Relaxed surfaces of CoNiSn3 (Pnma)

Miller indices refer to the conventional cell with roughly a = 12.5 Å, b = 4.1 Å, c = 7.1 Å. A slab's termination, or an adsorbate's site, needn't be the most stable one. Unless it was free, the lattice is the bulk crystal's, which may come from another functional.

A (100) slab (4 Co, 4 Ni and 12 Sn atoms), relaxed in RPBE:
20
Lattice="4.2117 0 0 0 7.2838 0 0 0 25.2375" pbc="T T F"
Sn 1.053 2.996 7.238
Sn 3.159 6.748 7.226
Co 1.053 0.605 8.18
Ni 3.159 4.271 8.159
Sn 3.159 1.828 9.435
Sn 1.053 5.468 9.41
Ni 1.053 0.617 10.703
Co 3.159 4.241 10.694
Sn 1.053 3.076 11.692
Sn 3.159 6.648 11.697
Sn 1.053 0.636 13.54
Sn 3.159 4.208 13.546
Co 1.053 3.043 14.543
Ni 3.159 6.666 14.535
Sn 3.159 1.816 15.828
Sn 1.053 5.456 15.802
Ni 1.053 3.013 17.079
Co 3.159 6.678 17.058
Sn 1.053 0.536 18.011
Sn 3.159 4.288 18

A (100) slab with H added as an adsorbate (8 Co, 1 H, 8 Ni and 24 Sn atoms), relaxed in RPBE with the first 28 atoms held:
41
Lattice="4.2117 7.2838 0 -4.2117 7.2838 0 0 0 25.2375" pbc="T T F"
Sn 1.053 2.996 5.988
Sn -1.053 6.748 5.976
Sn 3.159 6.748 5.976
Sn 1.053 10.28 5.988
Ni -1.053 4.271 6.909
Co -3.159 7.889 6.93
Co 1.053 7.889 6.93
Ni -1.053 11.554 6.909
Sn -1.053 1.828 8.185
Sn -3.159 5.468 8.16
Sn 1.053 5.468 8.16
Sn -1.053 9.112 8.185
Co -1.053 4.241 9.444
Co -1.053 11.525 9.444
Ni -3.159 7.901 9.453
Ni 1.053 7.901 9.453
Sn 1.053 3.076 10.442
Sn -1.053 6.648 10.447
Sn 3.159 6.648 10.447
Sn 1.053 10.36 10.442
Sn -1.053 4.208 12.296
Sn -3.159 7.92 12.29
Sn 1.053 7.92 12.29
Sn -1.053 11.492 12.296
Co 1.053 3.043 13.293
Ni -1.053 6.666 13.285
Ni 3.159 6.666 13.285
Co 1.053 10.327 13.293
Sn -1.054 9.094 14.518
Sn 1.064 5.463 14.557
Sn 3.16 9.083 14.576
Sn 1.042 12.748 14.556
Ni 1.038 3.024 15.823
Co -1.052 6.67 15.801
Ni 1.071 10.309 15.822
Co 3.158 6.67 15.891
Sn -3.108 7.866 16.727
Sn 0.998 7.872 16.728
Sn -1.052 11.492 16.706
Sn -1.052 4.295 16.756
H 3.108 6.626 17.425

A (100) slab with H added as an adsorbate (8 Co, 1 H, 8 Ni and 24 Sn atoms), relaxed in RPBE with the first 28 atoms held:
41
Lattice="4.2117 7.2838 0 -4.2117 7.2838 0 0 0 25.2375" pbc="T T F"
Sn 1.053 2.996 5.988
Sn -1.053 6.748 5.976
Sn 3.159 6.748 5.976
Sn 1.053 10.28 5.988
Ni -1.053 4.271 6.909
Co -3.159 7.889 6.93
Co 1.053 7.889 6.93
Ni -1.053 11.554 6.909
Sn -1.053 1.828 8.185
Sn -3.159 5.468 8.16
Sn 1.053 5.468 8.16
Sn -1.053 9.112 8.185
Co -1.053 4.241 9.444
Co -1.053 11.525 9.444
Ni -3.159 7.901 9.453
Ni 1.053 7.901 9.453
Sn 1.053 3.076 10.442
Sn -1.053 6.648 10.447
Sn 3.159 6.648 10.447
Sn 1.053 10.36 10.442
Sn -1.053 4.208 12.296
Sn -3.159 7.92 12.29
Sn 1.053 7.92 12.29
Sn -1.053 11.492 12.296
Co 1.053 3.043 13.293
Ni -1.053 6.666 13.285
Ni 3.159 6.666 13.285
Co 1.053 10.327 13.293
Sn 1.053 5.461 14.488
Sn -1.038 9.103 14.581
Sn 3.14 9.103 14.578
Sn 1.052 12.723 14.553
Ni 1.046 2.977 15.828
Co -1.069 6.673 15.8
Co 3.167 6.676 15.8
Ni 1.048 10.311 15.901
Sn -0.967 4.314 16.728
Sn 1.049 7.738 16.739
Sn -1.142 11.595 16.718
Sn -3.162 7.798 16.766
H 1.171 10.555 17.407
